Relaxed structures: amorphous Hf56Si27Al17 oxynitride with 6% N

A learned potential made each cell by melting and quenching, and DFT then relaxed it at 0 K.

A cell of the glass, with its volume free (Al6Hf20N4O63Si10), relaxed in r2SCAN+rVV10:
103
Lattice="10.7125 0 0 0 10.7125 0 0 0 10.7125" pbc="T T T"
O 4.889 8.565 0.02
O 6.698 6.41 0.123
O 7.877 3.82 0.248
O 2.192 8.197 0.327
O 1.255 1.006 0.42
Si 4.819 1.538 0.53
O 3.538 2.699 0.479
O 3.874 0.238 0.611
Hf 9.92 4.23 0.567
O 1.082 3.454 0.725
O 0.729 6.116 0.74
Si 6.685 4.906 0.754
Al 3.465 9.298 0.804
O 9.47 1.809 0.993
O 2.939 5.505 1.01
Hf 6.674 8.407 1.01
Hf 10.05 7.665 1.102
O 7.304 10.181 1.292
O 6.092 1.848 1.546
O 10.276 9.703 1.514
Hf 2.062 1.984 2.046
Hf 7.909 1.151 2.072
O 8.273 7.589 2.074
O 6.709 5.155 2.358
O 10.018 4.482 2.518
O 3.269 9.181 2.516
Hf 1.405 5.544 2.643
O 3.824 1.623 2.798
O 0.293 7.537 2.832
O 5.786 8.242 2.927
O 2.077 3.693 3.208
O 1.174 0.615 3.376
O 2.826 6.631 3.483
O 8.738 10.547 3.541
Hf 10.624 9.587 3.553
O 8.14 2.514 3.687
Hf 7.17 6.613 3.668
Si 2.893 8.202 3.687
O 5.112 0.044 4.334
Si 4.347 1.541 4.292
Si 5.429 9.163 4.28
Hf 9.546 3.949 4.502
O 5.562 2.596 4.649
O 0.641 5.183 4.608
O 8.82 5.899 4.55
O 1.645 8.83 4.563
O 4.046 8.494 4.891
Si 7.126 2.425 5.007
O 0.33 2.618 5.02
Al 1.767 3.694 5.007
O 9.626 8.416 5.034
Al 1.261 1.06 5.15
O 6.782 8.789 5.094
O 6.11 6.024 5.163
N 3.095 2.105 5.334
O 10.364 0.102 5.507
Hf 8.312 10.058 5.497
O 7.66 3.789 5.699
O 7.358 1.051 5.769
Hf 10.271 6.66 5.833
O 1.516 6.821 6.421
N 1.946 0.028 6.537
Hf 2.438 8.708 6.489
O 9.944 4.559 6.586
O 2.074 4.044 6.721
Hf 6.326 5.056 6.836
O 4.359 4.902 6.9
Hf 3.812 2.935 7.154
Al 10.634 10.481 7.25
O 3.803 7.465 7.286
O 8.893 9.995 7.488
O 0.638 8.847 7.58
O 5.845 3.089 7.677
Hf 2.703 5.768 7.717
N 9.54 6.973 7.792
O 8.687 2.399 7.913
Si 9.37 3.847 7.913
O 6.077 9.71 8.01
O 6.278 6.716 8.063
Si 2.274 0.216 8.165
O 7.968 4.694 8.392
O 3.072 1.594 8.535
O 3.152 9.58 8.5
Si 0.046 7.757 8.636
Hf 4.962 8.28 8.699
Al 7.628 10.035 8.745
N 0.636 0.663 8.756
O 2.858 4.017 9.064
O 1.265 6.71 9.106
Hf 8.02 6.69 9.134
O 10.492 3.741 9.172
Hf 7.111 2.58 9.251
O 3.597 6.313 9.605
O 8.24 0.665 9.715
Hf 1.509 2.523 9.677
O 5.587 1.488 9.8
O 7.599 8.583 9.816
O 10.306 8.668 9.928
Hf 10.182 0.192 10.564
O 5.524 4.202 10.574
Al 3.799 4.462 10.56
O 9.232 6.073 10.641
Si 2.226 6.64 10.619

A cell of the glass, with its volume free (Al6Hf20N4O61Si9), relaxed in r2SCAN+rVV10:
100
Lattice="10.6947 0 0 0 10.6947 0 0 0 10.6947" pbc="T T T"
O 3.343 6.833 0.018
O 10.425 1.257 0.102
O 0.595 6.769 0.239
O 3.51 2.111 0.292
Hf 7.974 1.355 0.606
O 9.008 5.456 0.74
O 6.649 6.075 0.852
O 8.668 8.07 0.875
Al 4.997 1.374 1.326
Hf 0.206 8.477 1.287
O 0.455 3.215 1.4
Si 8.106 6.638 1.401
O 4.947 8.033 1.467
Si 0.233 1.52 1.7
O 4.461 4.961 1.704
Hf 0.063 5.129 1.704
O 2.023 5.354 1.747
Hf 3.044 3.515 1.767
O 2.126 8.442 1.838
O 0.539 10.424 1.879
O 4.316 10.528 1.994
O 6.662 1.417 2.133
Hf 3.404 6.808 2.245
O 9.416 1.431 2.413
O 1.768 1.584 2.496
Al 5.988 5.405 2.528
Si 5.052 9.174 2.616
O 4.527 2.497 2.703
O 10.325 7.184 2.663
O 7.841 6.495 3.013
Hf 2.344 10.208 3.023
O 6.861 4.117 3.322
O 6.458 9.176 3.323
O 2.173 3.74 3.632
O 10.12 4.871 3.69
O 5.088 6.406 3.661
O 3.878 8.775 3.705
Hf 6.358 2.115 4.042
O 2.611 6.496 4.08
Al 8.398 4.382 4.229
Al 9.231 1.291 4.305
Si 1.818 2.263 4.287
O 7.634 0.481 4.358
Hf 9.287 7.057 4.442
O 1.156 9.431 4.397
O 2.878 1.016 4.48
O 0.245 1.909 4.534
O 8.282 2.735 4.682
Hf 1.473 5.17 4.993
O 0.449 7.064 5.239
O 5.19 0.524 5.271
Hf 6.552 9.775 5.284
Hf 4.274 6.863 5.434
O 8.454 8.458 5.647
N 8.587 5.537 5.724
Si 1.221 8.458 5.673
O 9.671 0.424 5.85
O 5.432 2.969 5.769
N 2.02 2.92 5.945
O 5.858 7.984 6.118
O 2.772 8.274 6.234
O 2.968 5.521 6.335
Hf 3.745 1.567 6.355
O 5.644 5.511 6.508
Hf 0.418 1.648 6.75
O 2.166 0.324 6.9
O 0.466 5.123 6.852
O 0.365 8.966 6.943
Si 9.55 4.728 7.035
O 9.768 3.111 7.055
Si 5.49 3.973 7.071
Hf 7.366 6.781 7.205
Hf 9.194 9.765 7.226
O 7.125 10.38 7.23
O 4.06 3.494 7.736
Hf 2.163 4.189 7.754
Hf 2.68 9.346 8.07
O 6.554 3.681 8.237
O 10.359 0.453 8.3
O 4.224 0.882 8.33
N 8.742 5.454 8.309
O 8.375 8.235 8.378
O 1.682 2.403 8.581
N 4.518 8.95 8.772
O 6.289 6.374 8.938
O 1.803 7.773 8.862
Hf 6 10.467 8.966
Al 2.926 1.489 9.439
O 1.919 5.094 9.475
Hf 7.49 4.757 9.66
O 1.883 10.671 9.702
O 8.161 0.019 9.753
Si 0.233 0.112 9.764
Si 1.907 6.62 9.962
Al 8.385 8.952 10.031
Hf 5.179 7.582 10.11
O 10.295 9.35 10.164
O 6.605 8.949 10.28
O 5.948 1.044 10.535
O 7.989 3.11 10.644

A cell of the glass, with its volume free (Al6Hf20N4O63Si10), relaxed in r2SCAN+rVV10:
103
Lattice="10.7186 0 0 0 10.7186 0 0 0 10.7186" pbc="T T T"
O 2.267 3.047 0.064
O 3.956 1.078 0.444
Si 6.621 6.884 0.421
O 10.412 1.402 0.619
Hf 9.416 3.239 0.632
O 5.244 7.727 0.579
Al 3.435 7.42 0.686
Hf 1.961 1.189 0.804
O 3.383 5.611 1.128
O 6.492 0.246 1.156
O 1.164 9.922 1.19
Hf 4.722 9.903 1.205
Hf 6.13 2.214 1.534
N 7.753 3.379 1.734
O 8.599 9.523 1.749
O 7.397 6.676 1.833
O 10.527 4.004 2.078
O 5.179 3.9 2.285
O 3.435 8.216 2.282
Si 4.04 5.026 2.502
Hf 10.403 10.466 2.517
O 1.445 1.389 2.61
O 4.053 0.278 2.906
Hf 7.08 4.977 3.009
O 4.987 6.232 3.126
N 5.8 8.994 3.056
Si 4.577 7.851 3.402
O 6.616 1.425 3.51
O 2.906 4.558 3.505
Hf 7.811 8.486 3.488
Si 10.387 4.342 3.64
O 9.579 1.21 3.728
Al 2.542 0.613 3.851
O 0.14 5.93 3.946
O 9.646 9.265 3.996
O 1.144 10.245 4.085
N 8.787 4.217 4.197
O 7.588 6.614 4.316
O 0.726 3.484 4.541
Hf 5.546 10.717 4.508
O 2.794 2.187 4.694
Hf 8.017 2.347 4.66
O 6.374 4.119 4.725
Si 2.354 3.803 4.843
O 3.984 7.902 4.886
N 7.227 9.64 5.273
Hf 10.406 0.101 5.377
O 3.598 10.547 5.432
Si 0.506 6.041 5.511
O 5.384 1.759 5.726
O 1.864 5.189 5.825
Hf 7.807 5.45 5.991
O 0.882 7.538 6.042
O 8.848 1.189 6.11
O 3.654 3.856 6.135
Al 5.536 3.59 6.24
O 9.956 5.521 6.402
O 1.269 0.787 6.453
Hf 3.499 1.578 6.548
Si 7.987 9.054 6.634
O 9.779 9.259 6.623
O 7.69 3.326 6.723
O 7.957 7.417 6.734
Hf 3.388 8.491 6.655
O 6.039 5.203 7.036
Si 0.186 8.264 7.333
O 3.439 6.781 7.429
O 5.06 9.218 7.406
Al 2.923 5.11 7.457
O 10.412 2.939 7.811
O 5.224 3.011 7.943
O 6.689 0.68 7.959
Al 0.864 1.593 7.965
Hf 8.329 1.779 7.989
O 2.406 2.47 8.046
O 1.516 8.97 7.977
O 10.032 0.636 8.282
O 7.895 9.215 8.281
O 4.12 0.654 8.396
Hf 10.055 4.75 8.388
O 1.322 5.24 8.361
O 8.173 5.651 8.397
Si 5.472 10.425 8.412
O 10.157 7.409 8.483
Al 8.322 7.432 8.561
Hf 6.54 4.339 8.904
O 3.588 4.61 9.139
O 8.375 3.399 9.41
Hf 3.97 2.518 9.508
O 1.19 0.533 9.624
Si 10.152 0.442 9.918
O 5.774 9.86 9.902
O 8.481 0.897 10.048
Hf 1.319 8.945 10.121
O 7.699 7.724 10.233
O 9.981 9.563 10.208
O 10.566 4.656 10.346
Hf 1.92 4.99 10.298
O 5.768 2.9 10.368
O 6.236 5.524 10.425
O 1.803 7.058 10.622
O 3.255 9.117 10.586
Hf 7.737 9.843 10.617

A cell of the glass, with its volume free (Al6Hf20N4O61Si9), relaxed in r2SCAN+rVV10:
100
Lattice="10.921 0 0 0 10.921 0 0 0 10.921" pbc="T T T"
O 9.145 10.032 0.088
Hf 2.785 5.871 0.499
Al 2.455 9.678 0.525
O 5.969 10.011 0.513
N 4.861 1.542 0.6
Si 6.438 8.482 0.718
O 2.479 7.916 1.018
O 1.07 5.142 1.104
O 5.576 4.946 1.199
O 9.759 6.588 1.165
O 9.038 1.611 1.263
O 7.825 8.435 1.598
O 5.353 7.641 1.705
Hf 8.757 10.655 1.908
O 3.541 9.865 2.031
Hf 5.165 0.309 2.138
Si 9.111 7.62 2.146
Si 5.253 6 2.353
Al 3.628 8.022 2.361
N 3.557 6.081 2.53
O 10.07 8.988 2.527
N 7.002 10.491 2.899
O 6.088 1.865 3.396
O 8.653 7.078 3.611
O 6.085 6.099 3.712
O 1.425 9.726 3.665
O 3.926 0.598 3.84
O 9.821 4.214 3.806
Si 0.146 8.819 3.924
O 3.525 3.475 4.021
Hf 2.453 5.041 3.974
O 0.422 7.206 3.976
Si 7.092 0.73 4.111
O 3.754 8.33 4.09
Al 3.094 9.999 4.12
O 8.708 1.049 4.189
Al 7.128 7.146 4.627
Hf 4.714 2.19 4.927
Hf 10.036 5.861 4.877
Hf 9.16 2.876 5.04
O 7.316 3.449 5.112
O 10.103 9.409 5.079
O 0.93 4.79 5.35
O 6.205 8.475 5.373
O 6.28 0.505 5.526
O 3.167 5.939 5.53
O 8.136 6.325 5.841
Hf 4.215 7.633 6.004
O 3.53 9.871 5.992
O 1.214 0.062 6.23
O 3.456 1.552 6.354
O 5.21 3.477 6.543
O 9.356 4.318 6.555
Si 2.721 0.186 6.715
O 10.119 1.844 6.668
O 5.583 6.209 6.729
O 10.733 6.68 6.656
Hf 10.225 10.635 6.674
Hf 7.065 4.56 6.783
Hf 6.431 9.771 6.968
Hf 1.523 5.683 7.092
O 8.205 10.879 7.185
O 2.486 7.496 7.298
Hf 9.026 7.093 7.69
O 7.724 2.891 7.827
O 7.385 8.259 7.82
O 9.918 8.953 7.751
O 2.936 4.289 7.933
O 4.83 8.498 7.884
Si 4.48 3.626 7.968
Hf 9.901 3.156 8.199
Al 7.649 1.21 8.312
O 2.687 0.081 8.39
O 7.744 5.703 8.42
O 0.27 4.69 8.513
O 6.152 0.275 8.588
Hf 5.942 6.782 8.735
O 0.055 10.909 8.755
O 5.5 4.587 8.851
O 1.136 2.244 9.104
N 4.203 2.365 9.058
Hf 2.897 8.026 9.189
Si 1.403 0.638 9.35
Al 2.543 3.242 9.386
O 8.963 1.56 9.481
O 9.865 7.162 9.547
Hf 10.284 9.162 9.707
O 1.61 6.422 9.762
Hf 4.601 0.425 9.857
O 4.168 6.676 9.882
O 1.262 9.017 10.134
O 3.764 9.54 10.222
O 6.722 7.634 10.345
O 9.706 3.741 10.412
Hf 10.721 5.574 10.569
O 7.21 2.978 10.784
Hf 5.289 3.406 10.808
O 3.198 4.008 10.807
O 1.953 0.429 10.862
Si 8.723 2.476 10.855

A cell of the glass, with its volume free (Al6Hf19N4O61Si10), relaxed in r2SCAN+rVV10:
100
Lattice="10.771 0 0 0 10.771 0 0 0 10.771" pbc="T T T"
Al 1.98 0.785 0.061
O 8.318 4.327 0.329
O 7.147 6.751 0.324
O 1.993 7.533 0.423
O 3.278 10.289 0.427
Hf 5.236 0.047 0.682
O 4.962 2.049 0.669
Al 7.716 8.458 0.71
Si 8.794 0.727 0.789
O 8.7 9.9 0.793
O 3.345 3.961 1.108
O 7.279 1.29 1.157
O 0.894 10.488 1.263
O 5.93 4.341 1.421
O 6.154 9.067 1.532
O 9.823 1.568 1.739
O 2.145 1.666 1.735
Hf 0.617 6.227 1.657
Hf 2.24 9.103 1.777
Hf 7.793 5.618 1.873
Al 6.795 2.816 2.016
Hf 4.266 5.653 1.982
O 8.501 7.681 2.243
O 3.967 7.862 2.312
Hf 3.886 2.444 2.411
O 0.459 8.01 2.391
O 9.829 5.394 2.547
O 4.41 0.264 2.659
O 2.252 5.726 2.74
O 6.034 6.622 2.807
Si 5.505 8.186 2.786
Hf 0.554 1.027 2.874
O 7.978 3.763 2.909
O 5.78 2.19 3.308
Al 9.756 8.442 3.254
O 0.921 3.08 3.543
O 4.128 4.265 3.466
O 9.861 10.214 3.474
O 2.146 9.574 3.697
Hf 9.726 3.814 3.916
O 5.629 8.996 4.194
O 7.446 0.188 4.291
Hf 2.316 4.365 4.32
Hf 5.513 0.481 4.368
O 9.67 1.789 4.387
Si 8.993 0.344 4.552
O 3.248 2.309 4.613
O 0.533 5.299 4.796
N 10.161 7.963 5.044
O 1.307 0.554 5.335
O 8.884 4.579 5.451
O 7.214 7.189 5.546
Hf 2.348 9.237 5.574
Si 0.274 6.642 5.657
Si 2.701 1.309 5.78
O 4.01 8 5.941
Al 5.803 8.145 5.885
O 5.668 1.739 6.011
O 3.429 4.894 5.993
O 9.405 10.493 6.004
O 1.782 7.176 6.054
N 3.758 10.761 6.108
Si 9.941 8.992 6.4
O 6.46 4.432 6.618
Hf 7.912 5.743 6.614
Hf 4.881 3.449 6.728
O 10.269 6.261 7.029
O 0.689 9.418 6.977
O 6.221 9.471 6.98
N 2.171 2.167 7.14
Hf 3.449 6.527 7.211
Hf 0.557 0.724 7.488
O 5.539 6.705 7.544
O 9.726 1.821 7.621
O 8.968 8.589 7.623
Hf 5.303 0.482 7.692
O 7.494 0.446 8.184
Al 7.547 9.426 8.18
O 5.074 2.384 8.434
O 3.47 4.273 8.421
Si 2.266 3.089 8.554
O 8.586 5.383 8.648
Si 8.541 1.602 8.678
O 0.821 3.794 8.794
O 1.89 6.404 8.781
O 7.71 2.94 8.908
Hf 10.739 5.529 8.852
O 3.836 7.881 8.986
O 1.133 0.467 9.282
O 6.17 4.854 9.481
Hf 5.76 6.936 9.544
O 5.197 10.618 9.522
Si 7.726 4.374 9.624
O 7.051 8.624 9.651
O 2.768 2.329 9.91
Si 2.907 6.971 9.989
O 9.209 1.146 10.055
Hf 4.513 3.708 10.254
N 4.161 6.012 10.635
O 10.556 6.094 10.664

A cell of the glass, with its volume free (Al6Hf20N4O61Si9), relaxed in r2SCAN+rVV10:
100
Lattice="10.781 0 0 0 10.781 0 0 0 10.781" pbc="T T T"
O 6.142 3.06 0.242
Hf 3.225 9.273 0.237
O 5.431 6.651 0.267
O 10.086 8.587 0.343
O 5.244 9.361 0.327
O 2.537 7.531 0.455
Hf 4.26 3.517 0.744
Hf 8.207 4.773 0.67
Hf 9.309 10.356 0.741
Hf 1.634 1.593 0.833
O 2.423 4.825 0.944
N 8.343 6.75 0.99
Hf 6.646 8.014 1.194
O 10.094 4.463 1.306
O 10.544 0.821 1.623
O 3.6 1.81 1.594
O 7.571 9.868 1.643
Al 2.39 6.458 1.824
Al 9.88 7.43 1.879
O 0.629 6.498 2.069
O 4.559 4.577 2.375
O 2.729 9.978 2.399
O 7.301 4.263 2.475
O 9.73 9.002 2.806
Si 5.94 4.973 3.026
Al 10.64 5.023 2.997
O 6.057 6.593 2.991
O 8.141 1.461 3.147
N 1.501 1.968 3.077
N 3.387 7.468 3.179
O 5.751 8.915 3.194
O 5.329 1.052 3.441
Hf 6.858 10.689 3.387
Hf 3.393 0.923 3.456
Hf 10.228 1.578 3.487
O 9.481 6.3 3.62
O 9.729 3.554 3.67
Si 2.58 8.891 3.663
O 1.426 4.594 3.818
Si 4.964 7.598 3.802
O 1.103 8.479 4.176
Si 10.45 9.218 4.247
Si 1.791 3.118 4.307
Hf 7.8 3.212 4.408
O 5.999 4.424 4.523
O 10.635 10.761 4.593
O 3.333 2.639 4.758
O 3.164 9.938 4.847
O 7.33 10.403 5.311
O 4.964 7.371 5.385
O 9.545 8.563 5.447
O 9.051 1.925 5.473
O 0.824 2.564 5.591
Hf 9.213 6.406 5.603
O 6.35 2.271 5.771
O 8.335 4.584 5.826
Hf 4.752 3.681 6.03
O 3.37 5.057 5.998
O 0.218 5.916 6.083
O 7.404 7.469 6.138
Al 8.033 9.095 6.255
Si 10.275 2.235 6.453
Al 5.913 6.697 6.683
Hf 1.914 5.876 6.978
Hf 6.582 0.758 7.086
O 6.065 4.967 7.111
O 2.578 7.7 7.059
Hf 3.153 9.51 7.076
O 5.063 10.23 7.053
O 10.221 0.912 7.48
O 9.918 3.329 7.584
O 4.067 2.872 7.722
O 1.545 10.398 7.737
O 7.574 9.869 7.768
Hf 8.037 4.47 7.925
O 8.84 6.281 7.872
O 10.112 8.876 8.168
Si 0.044 10.311 8.276
O 7.536 2.327 8.357
O 5.49 7.163 8.395
N 1.896 4.638 8.623
Si 3.255 3.703 8.851
O 3.743 9.242 9.037
Hf 5.808 9.376 9.093
O 5.886 0.606 9.175
Hf 9.646 2.074 9.3
Hf 9.248 7.562 9.487
O 4.428 4.745 9.588
O 7.018 5.28 9.607
Si 5.546 5.983 9.587
O 10.342 0.118 9.725
O 9.053 3.968 9.771
O 10.704 6.333 9.858
Al 6.794 1.846 9.972
O 7.428 8.522 10.043
O 3.018 2.684 10.12
O 0.449 2.674 10.37
Hf 0.798 4.754 10.472
O 8.304 1.248 10.644
O 1.977 10.755 10.708
